Relaxed structures: amorphous Hf56Al30Si14 oxynitride with 29% N

A learned potential made each cell by melting and quenching, and DFT then relaxed it at 0 K.

A cell of the glass, with its volume free (Al12Hf22N18O45Si5), relaxed in r2SCAN+rVV10:
102
Lattice="10.7567 0 0 0 10.7567 0 0 0 10.7567" pbc="T T T"
Al 10.451 7.873 0.161
O 7.597 2.645 0.31
O 0.704 6.477 0.282
O 3.175 8.332 0.298
O 10.311 4.18 0.393
N 8.967 0.318 0.459
O 2.635 3.056 0.491
N 3.98 5.637 0.631
Hf 4.23 1.637 0.937
Hf 9.462 2.361 0.905
Hf 2.141 9.942 1.07
O 6.704 5.607 1.231
O 6.05 0.672 1.437
Si 3.263 4.285 1.447
O 9.282 8.155 1.445
Al 0.393 5.247 1.561
N 5.308 8.273 1.716
Hf 7.37 7.583 1.97
N 4.457 3.286 2.236
Hf 3.466 7.108 2.209
N 3.53 0.205 2.339
Hf 9.395 10.158 2.262
N 2.137 5.175 2.379
O 1.818 8.264 2.354
O 0.76 10.588 2.494
N 9.603 1.468 2.788
Hf 5.96 4.585 2.774
Hf 5.432 10.078 2.754
O 7.51 9.501 2.859
N 10.304 4.852 3.127
O 1.724 2.605 3.379
O 7.645 3.799 3.398
O 4.785 6.026 3.448
O 7.541 6.399 3.542
Al 0.613 1.235 3.702
Al 1.232 4.329 3.786
Al 8.782 5.245 4.02
O 10.284 8.92 3.954
Hf 1.658 9.152 4.193
Hf 3.445 1.641 4.277
Hf 8.791 2.476 4.381
N 3.462 8.089 4.579
O 4.899 10.641 4.605
N 1.858 0.276 4.948
O 5.204 2.529 4.936
Al 4.223 6.401 5.099
O 10.539 1.881 5.194
O 1.097 4.923 5.463
Si 9.949 8.535 5.503
N 9.035 4.281 5.626
O 3.557 4.922 5.595
O 8.856 7.352 5.61
N 7.679 1.613 5.853
O 2.591 2.53 5.855
O 0.802 8.392 6.014
Hf 4.688 9.156 5.958
Si 6.067 2.128 6.237
O 6.76 9.29 6.235
O 9.396 9.839 6.221
N 5.469 7.052 6.268
Al 7.244 7.565 6.307
Si 10.5 4.775 6.356
Hf 1.071 1.376 6.784
O 5.41 0.849 7.093
Hf 2.501 4.162 7.104
Hf 7.898 10.675 7.143
O 6.396 3.357 7.284
Hf 8.908 2.863 7.371
N 0.175 3.442 7.386
O 10.355 6.01 7.38
O 3.415 9.59 7.427
Al 1.717 8.923 7.539
O 9.816 1.073 7.699
Al 5.378 6.337 7.994
O 7.293 7.218 8.05
O 3.76 5.528 8.085
O 0.995 10.416 8.067
N 2.544 2.136 8.281
Hf 4.001 0.744 8.667
O 7.654 1.516 8.668
O 1.647 7.643 8.652
O 8.651 4.082 8.934
N 8.302 9.668 9.017
N 1.618 4.671 9.233
O 6.087 5.209 9.25
Hf 10.383 5.231 9.229
Hf 6.661 3.33 9.337
Si 8.005 8.007 9.28
Hf 10.199 0.037 9.458
O 4.793 7.303 9.459
Hf 2.724 6.369 9.646
O 9.407 7.198 9.649
Al 1.655 2.875 9.741
O 5.448 10.055 9.759
N 5.223 1.95 9.87
O 0.229 1.801 10.243
Hf 7.032 0.51 10.348
O 2.978 0.397 10.444
O 6.999 7.717 10.579
Al 4.909 8.652 10.612
Al 5.656 6.123 10.664
O 0.439 9.433 10.666

A cell of the glass, with its volume free (Al11Hf22N19O44Si6), relaxed in r2SCAN+rVV10:
102
Lattice="10.8031 0 0 0 10.8031 0 0 0 10.8031" pbc="T T T"
Hf 9.362 6.012 0.15
O 4.808 8.473 0.33
O 5.79 0.647 0.51
N 6.653 3.348 0.486
Hf 9.527 10.161 0.574
O 2.216 6.053 0.902
O 7.577 9.519 0.886
O 7.566 6.36 0.999
N 8.732 1.215 1.138
N 9.912 4.341 1.181
N 2.681 1.357 1.444
Hf 3.58 7.526 1.469
Hf 4.737 2.112 1.554
O 10.525 6.947 1.78
Hf 6.782 4.827 1.887
O 2.345 8.931 2.123
Hf 9.275 2.794 2.285
Hf 6.961 0.024 2.361
O 4.894 4.367 2.405
Hf 0.657 5.18 2.395
N 10.406 9.85 2.371
Al 2.891 10.571 2.352
O 2.141 3.878 2.577
O 4.6 10.79 2.719
O 6.193 1.841 2.952
Al 2.062 2.15 3.036
O 0.217 2.023 3.069
O 4.704 7.133 3.069
Hf 0.512 8.26 3.083
N 7.822 3.8 3.332
Al 10.356 0.458 3.488
O 8.54 0.635 3.704
O 3.826 2.482 3.738
N 1.93 6.349 3.674
N 6.954 9.302 3.702
O 2.15 0.419 3.897
Hf 3.521 4.818 3.874
O 10.461 4.496 4.143
Al 5.477 8.351 4.189
Hf 6.235 3.031 4.6
O 9.925 8.042 4.643
O 7.798 5.968 4.717
Hf 4.196 0.547 4.778
Al 8.74 4.496 4.839
O 1.585 8.59 4.941
Hf 8.534 9.667 4.868
N 4.301 9.429 5.128
O 10.435 10.704 5.117
Si 2.035 7.04 5.239
O 2.181 3.887 5.28
O 5.001 4.5 5.293
O 5.807 1.38 5.724
O 6.025 7.6 5.736
Al 0.46 4.511 5.835
O 7.721 3.284 5.905
Si 7.328 6.702 6.047
O 0.636 6.41 6.071
N 3.366 6.635 6.128
Hf 1.319 10.366 6.15
Si 10.227 7.639 6.267
N 2.881 1.169 6.455
O 9.619 4.689 6.485
Si 2.522 2.849 6.598
O 7.92 10.311 6.638
N 8.591 7.559 6.761
O 0.896 3.127 7.049
Hf 4.292 8.497 6.961
Hf 4.528 5.358 7.225
O 6.765 5.61 7.188
N 10.74 8.882 7.286
N 2.577 9.407 7.539
Hf 6.63 0.792 7.561
N 3.586 3.572 7.652
Hf 8.273 4.02 7.842
O 0.536 0.52 7.884
Al 3.477 0.175 8.04
O 5.048 7.132 8.24
Hf 8.738 9.131 8.249
N 5.21 10.338 8.204
Al 0.231 2.172 8.437
N 6.566 2.671 8.635
N 9.381 2.711 8.9
Al 6.619 6.461 8.943
Hf 1.095 9.528 9.077
N 7.847 0.039 9.241
O 2.701 5.461 9.237
O 7.221 8.128 9.237
Al 2.898 3.723 9.328
O 8.203 5.522 9.278
O 5.508 5.076 9.377
O 2.753 0.17 9.608
O 1.511 2.654 9.67
O 0.215 6.103 9.82
Si 5.735 3.545 9.859
O 9.958 8.822 9.872
Hf 7.988 1.892 10.14
Si 1.75 6.419 10.124
O 2.057 8.01 10.085
Hf 6.127 9.685 10.194
O 4.209 3.063 10.393
O 0.422 0.179 10.567
Al 1.85 1.205 10.665

A cell of the glass, with its volume free (Al12Hf22N18O45Si5), relaxed in r2SCAN+rVV10:
102
Lattice="10.6294 0 0 0 10.6294 0 0 0 10.6294" pbc="T T T"
O 7.74 4.249 0.242
Hf 5.689 4.776 0.304
Al 8.762 2.777 0.414
Si 9.28 8.08 0.548
O 5.673 9.948 0.511
N 3.373 5.143 0.6
O 8.668 6.55 0.769
N 8.162 9.266 0.84
O 3.212 10.547 0.779
O 1.815 2.656 1.01
O 5.058 3.133 1.235
O 7.616 1.397 1.281
Hf 6.303 7.921 1.307
N 0.131 8.287 1.262
Al 3.192 6.869 1.399
N 0.198 0.482 1.522
O 9.552 3.392 1.923
O 6.438 5.869 1.909
Hf 8.475 5.084 2.299
N 4.497 7.987 2.316
Si 0.544 9.58 2.314
Al 3.574 9.653 2.283
Hf 3.371 3.923 2.505
Hf 8.447 10.622 2.642
Hf 5.883 2.017 2.718
Hf 0.487 2.291 2.721
O 2.479 6.343 2.969
N 2.005 9.223 2.989
O 10.197 5.985 3.172
O 7.588 8.719 3.203
O 1.495 4.003 3.319
N 7.045 3.487 3.442
N 4.076 2.363 3.579
O 4.478 5.103 3.747
O 4.347 10.35 3.74
O 6.836 0.463 3.768
O 7.92 6.271 3.818
N 10.088 9.687 3.76
N 9.387 1.574 3.9
Al 4.063 6.853 3.856
Al 1.123 5.68 3.969
Hf 9.31 7.693 4.154
N 1.346 1.222 4.28
Hf 5.906 9.189 4.319
Hf 6.387 5.224 4.493
O 5.675 7.175 4.63
Si 10.483 0.55 4.719
Al 8.211 2.704 4.735
Al 1.959 8.788 4.729
Hf 3.25 1.219 5.047
O 0.648 7.515 5.007
O 8.702 4.325 5.218
O 3.294 7.718 5.162
O 1.369 5.331 5.775
O 8.438 7.978 5.867
N 2.475 9.965 6.155
O 7.892 1.846 6.325
N 5.767 9.549 6.272
O 10.324 0.456 6.357
O 6.158 4.643 6.355
O 2.741 2.68 6.457
O 4.905 1.675 6.608
Al 9.424 4.541 6.733
Al 1.619 3.936 6.839
Al 0.853 6.893 6.752
O 0.015 3.251 6.858
Hf 4.018 8.598 6.958
Hf 6.475 0.587 7.105
O 0.037 8.524 7.312
O 10.056 6.01 7.509
Hf 1.082 10.171 7.618
Si 6.095 5.368 7.766
N 5.053 6.844 7.753
O 2.305 7.21 7.77
Hf 8.665 8.349 7.755
Hf 9.436 1.888 7.864
Hf 4.022 2.765 8.119
O 8.588 3.893 8.144
O 8.383 10.452 8.069
N 7.44 6.328 8.445
N 2.444 4.308 8.508
O 0.599 1.259 8.737
O 4.011 9.441 8.708
N 5.241 4.377 8.882
O 5.849 0.88 9.047
Si 6.167 7.407 8.967
O 6.921 8.828 8.976
Hf 3.496 6.206 9.113
O 3.307 1.427 9.396
Hf 9.213 5.44 9.483
O 9.64 7.84 9.562
O 1.211 9.578 9.597
O 8.644 1.64 9.713
Al 4.398 10.606 9.969
Hf 7.413 0.031 10.134
O 10.204 3.704 10.128
O 0.624 6.047 10.086
Al 0.982 7.894 10.229
Hf 1.53 4.255 10.335
N 5.405 6.927 10.381
O 2.693 7.582 10.521
Hf 1.537 0.761 10.565

A cell of the glass, with its volume free (Al12Hf21N18O45Si6), relaxed in r2SCAN+rVV10:
102
Lattice="10.6694 0 0 0 10.6694 0 0 0 10.6694" pbc="T T T"
O 5.284 7.793 0.107
O 7.99 0.1 0.212
N 4.86 4.119 0.215
Al 3.014 3.739 0.342
Al 8.348 5.116 0.382
Hf 1.495 0.62 0.457
O 1.397 4.558 0.502
N 1.123 7.794 0.456
Hf 3.257 8.116 0.628
Hf 8.854 1.974 0.688
Al 5.908 2.579 0.65
O 0.21 2.048 0.901
O 9.763 6.113 0.941
O 9.616 8.902 0.995
O 4.511 1.396 1.281
Hf 5.589 6.053 1.275
O 3.611 6.339 1.484
Al 8.363 9.86 1.745
O 9.36 3.711 1.81
O 7.25 5.046 1.891
N 7.072 2.316 2.043
O 2.594 2.937 1.988
Hf 0.683 3.746 2.217
Hf 0.019 7.324 2.232
O 3.945 9.065 2.2
N 1.901 0.087 2.463
O 9.14 0.616 2.478
O 6.922 9.875 2.707
Al 7.977 3.796 2.917
O 6.263 7.218 2.912
O 0.881 5.635 3.032
Hf 3.358 1.378 3.096
O 9.108 8.003 3.283
O 1.595 8.092 3.539
Hf 5.27 8.927 3.545
O 5.012 0.436 3.739
Hf 6.838 1.146 3.703
O 0.409 2.395 3.827
Si 1.774 9.714 3.841
O 3.669 4.823 3.98
O 8.374 2.592 4.343
O 8.33 5.067 4.301
Hf 7.797 7.036 4.324
Hf 9.776 0.835 4.394
Hf 2.423 6.203 4.435
O 4.01 7.544 4.564
O 0.396 10.07 4.596
O 3.048 2.418 4.945
O 5.917 2.848 4.885
O 3.033 10.254 4.851
O 8.038 0.135 5.107
N 6.522 8.28 5.427
N 1.016 4.742 5.534
Hf 4.389 3.954 5.622
Hf 1.183 2.723 5.651
Hf 7.483 3.84 5.785
O 6.017 5.363 5.752
O 9.267 6.939 6.047
Al 10.122 5.414 6.236
Hf 4.992 7.18 6.28
O 10.399 1.418 6.376
Si 3.897 10.572 6.356
N 5.493 0.448 6.554
N 3.228 5.868 6.554
Hf 7.137 9.757 6.722
O 9.268 4.04 6.878
O 3.894 8.999 6.966
O 1.006 8.683 7.235
O 9.151 9.401 7.234
Al 1.754 4.974 7.306
N 2.801 0.714 7.435
Al 10.122 7.896 7.388
O 1.684 3.167 7.63
N 4.378 3.129 7.703
O 0.326 6.021 7.731
Al 5.852 1.811 7.805
N 7.033 3.304 7.761
Hf 9.807 0.455 8.046
O 7.726 0.627 8.106
Si 2.974 2.266 8.208
N 5.261 6.413 8.334
Al 3.466 6.352 8.408
Hf 2.339 9.493 8.383
Al 8.724 3.486 8.574
N 6.681 8.871 8.698
O 2.326 5.213 9.048
Hf 5.896 4.496 9.085
O 9.954 7.707 9.227
O 2.975 7.78 9.209
O 9.511 2.043 9.262
Si 6.201 7.427 9.417
Al 6.892 10.507 9.525
O 9.489 4.723 9.604
N 0.392 10.227 9.631
N 5.626 1.229 9.672
Hf 0.436 5.898 9.91
N 2.837 2.103 9.956
N 6.998 6.068 10.148
Si 10.572 8.734 10.34
N 3.185 10.174 10.337
Si 4.118 0.905 10.4
O 7.515 3.395 10.376

A cell of the glass, with its volume free (Al12Hf22N18O45Si5), relaxed in r2SCAN+rVV10:
102
Lattice="10.8633 0 0 0 10.8633 0 0 0 10.8633" pbc="T T T"
O 2.94 7.393 0.08
N 7.262 9.087 0.055
O 4.19 5.14 0.284
O 6.464 3.841 0.923
N 6.267 0.967 1.069
Hf 10.434 5.484 1.092
O 8.755 6.664 1.134
O 1.34 8.972 1.09
O 9.588 9.276 1.066
Hf 8.14 10.848 1.232
O 4.903 8.625 1.271
Si 5.105 4.739 1.542
O 10.426 3.371 1.647
Al 3.088 8.543 1.672
Hf 7.188 7.712 1.811
Si 0.064 9.609 1.9
N 5.765 6.175 2.122
N 0.193 0.351 2.273
Hf 5.281 10.427 2.429
O 8.43 1.614 2.573
N 3.249 10.205 2.611
Hf 6.558 2.607 2.707
N 4.536 3.61 2.669
N 7.333 9.704 2.731
Al 1.929 0.513 2.915
O 0.13 5.861 2.929
O 2.045 2.241 2.959
O 2.664 7.497 3.093
Hf 10.278 2.059 3.174
O 0.049 8.75 3.354
Al 0.941 7.234 3.548
Si 3.175 3.21 3.616
O 5.612 1.19 3.785
Al 6.513 5.738 3.789
O 7.506 7.233 3.798
N 7.282 4.079 3.912
O 2.296 4.535 4.045
O 5.158 9.359 4.247
O 1.638 10.84 4.581
Hf 3.361 6.129 4.653
Hf 7.129 9.043 4.712
N 10.204 3.289 4.819
Hf 3.254 9.597 4.937
O 5.301 6.005 5.004
O 3.616 2.589 5.101
O 10.001 0.762 5.174
Al 8.55 4.18 5.167
Hf 10.789 9.771 5.228
N 1.285 6.812 5.26
Hf 0.275 5.017 5.454
N 9.306 5.77 5.739
Hf 5.339 1.19 5.832
N 8.978 8.968 5.867
O 6.909 10.78 5.994
O 3.611 7.877 6.094
O 6.49 7.883 6.322
N 3.864 10.849 6.368
N 3.358 5.394 6.584
N 1.368 9.261 6.596
Hf 10.014 2.127 6.657
O 8.246 3.198 6.678
Al 1.932 7.514 6.798
Hf 8.303 7.114 6.897
Hf 3.5 3.463 6.989
Hf 5.047 6.644 7.131
Al 8.172 10.189 7.074
N 5.366 2.756 7.202
O 0.261 4.044 7.333
O 6.778 5.514 7.423
Al 6.833 3.735 7.619
Hf 2.242 10.798 7.669
O 8.844 0.757 7.824
O 0.381 0.916 7.862
O 2.665 1.895 8.112
O 1.455 6.888 8.43
N 7.965 8.987 8.431
O 9.361 6.656 8.568
O 2.788 4.076 9.009
Hf 10.826 5.332 8.963
O 4.15 6.309 8.953
O 5.37 8.446 8.99
Al 10.048 0.302 9.072
O 6.144 0.156 9.181
O 2.558 9.856 9.323
O 6.933 3.347 9.356
Si 6.613 9.452 9.355
O 10.528 9.5 9.479
Si 2.499 2.57 9.607
Hf 1.394 8.385 9.92
Al 2.871 5.554 10.027
Hf 9.016 8.116 10.091
Hf 5.748 1.819 10.156
O 1.048 2.334 10.237
N 9.457 4.323 10.255
O 6.862 6.235 10.302
O 3.809 2.075 10.434
O 9.445 1.14 10.549
Al 7.576 4.613 10.45
Hf 5.092 7.172 10.536
O 10.759 7.07 10.587
O 1.218 5.112 10.653
Al 10.302 2.7 10.856

A cell of the glass, with its volume free (Al11Hf22N19O44Si6), relaxed in r2SCAN+rVV10:
102
Lattice="10.749 0 0 0 10.749 0 0 0 10.749" pbc="T T T"
Hf 5.932 7.383 0.084
O 5.105 5.458 0.274
N 9.573 3.667 0.589
N 2.544 5.689 0.568
N 10.145 6.158 0.572
N 3.59 10.716 0.718
Si 7.083 0.308 0.824
O 0.847 0.494 0.797
Al 4.267 1.682 0.841
Hf 0.787 4.542 0.864
O 1.566 8.626 0.871
N 6.751 9.358 1.099
N 8.68 0.902 1.219
O 9.545 8.955 1.437
O 7.306 3.61 1.577
Hf 8.496 5.381 1.567
Al 10.154 10.592 1.56
N 5.825 1.108 1.725
O 4.658 7.587 1.783
Al 2.076 10.232 1.815
O 4.04 3.224 1.88
Hf 4.036 5.769 2.024
Hf 9.02 2.614 2.392
Hf 5.035 9.814 2.456
N 0.859 3.808 2.76
O 7.633 6.728 2.792
Hf 5.956 2.961 2.877
Hf 8.156 8.653 2.866
O 2.417 1.346 2.975
O 3.14 9.538 3.138
O 0.41 10.375 3.084
O 5.598 5.023 3.21
O 9.051 4.455 3.427
Hf 2.685 3.276 3.562
O 7.53 2.163 3.784
O 2.841 5.55 3.793
N 5.947 8.383 3.852
Al 0.991 1.105 4
O 10.064 1.795 4.001
O 9.656 7.999 4.127
O 8.001 10.237 4.167
Hf 6.336 6.512 4.428
N 5.095 10.742 4.431
Hf 10.615 3.919 4.633
N 4.817 2.938 4.862
O 1.904 8.254 4.921
Al 1.842 6.491 4.98
O 0.18 5.822 5.129
N 1.558 2.742 5.195
Hf 0.03 9.282 5.21
Hf 3.347 9.687 5.184
O 1.607 0.09 5.448
Hf 8.488 1.268 5.437
Hf 6.583 9.519 5.436
Si 5.128 1.335 5.483
O 7.68 7.322 5.616
Al 9.459 6.853 5.773
O 6.975 4.246 5.961
O 4.949 5.639 5.996
Si 5.345 4.018 6.142
O 9.259 3.104 6.156
N 9.613 10.646 6.348
O 3.808 0.886 6.413
N 6.555 1.115 6.437
Al 2.17 1.564 6.434
O 2.393 6.411 6.641
N 4.678 8.55 6.641
N 10.393 8.072 6.733
Si 8.242 4.105 7.005
O 8.97 5.567 7.06
Al 4.081 6.778 7.123
O 7.133 9.392 7.456
O 5.053 3.355 7.586
Hf 9.192 9.228 7.853
O 1.687 1.721 8.043
Si 5.629 9.018 8.054
O 2.444 4.231 8.203
Al 1.744 5.922 8.239
Hf 5.735 1.565 8.501
N 7.976 3.696 8.626
Al 1.086 3.248 8.802
O 0.22 4.88 8.816
O 3.722 6.189 8.753
O 6.035 7.696 8.897
N 5.041 10.391 8.898
O 9.141 7.508 9.101
O 2.391 10.025 9.06
O 10.413 2.126 9.189
Hf 9.089 5.56 9.322
O 1.324 7.273 9.356
Hf 0.875 0.447 9.53
N 10.13 9.921 9.509
Hf 3.671 4.414 9.852
Si 3.744 9.954 9.939
O 7.083 1.035 9.986
O 4.575 2.454 9.996
Hf 8.716 2.389 10.051
O 3.998 8.352 10.259
O 1.877 3.229 10.449
Al 2.535 7.437 10.645
Hf 10.537 8.085 10.557
O 7.542 6.119 10.704
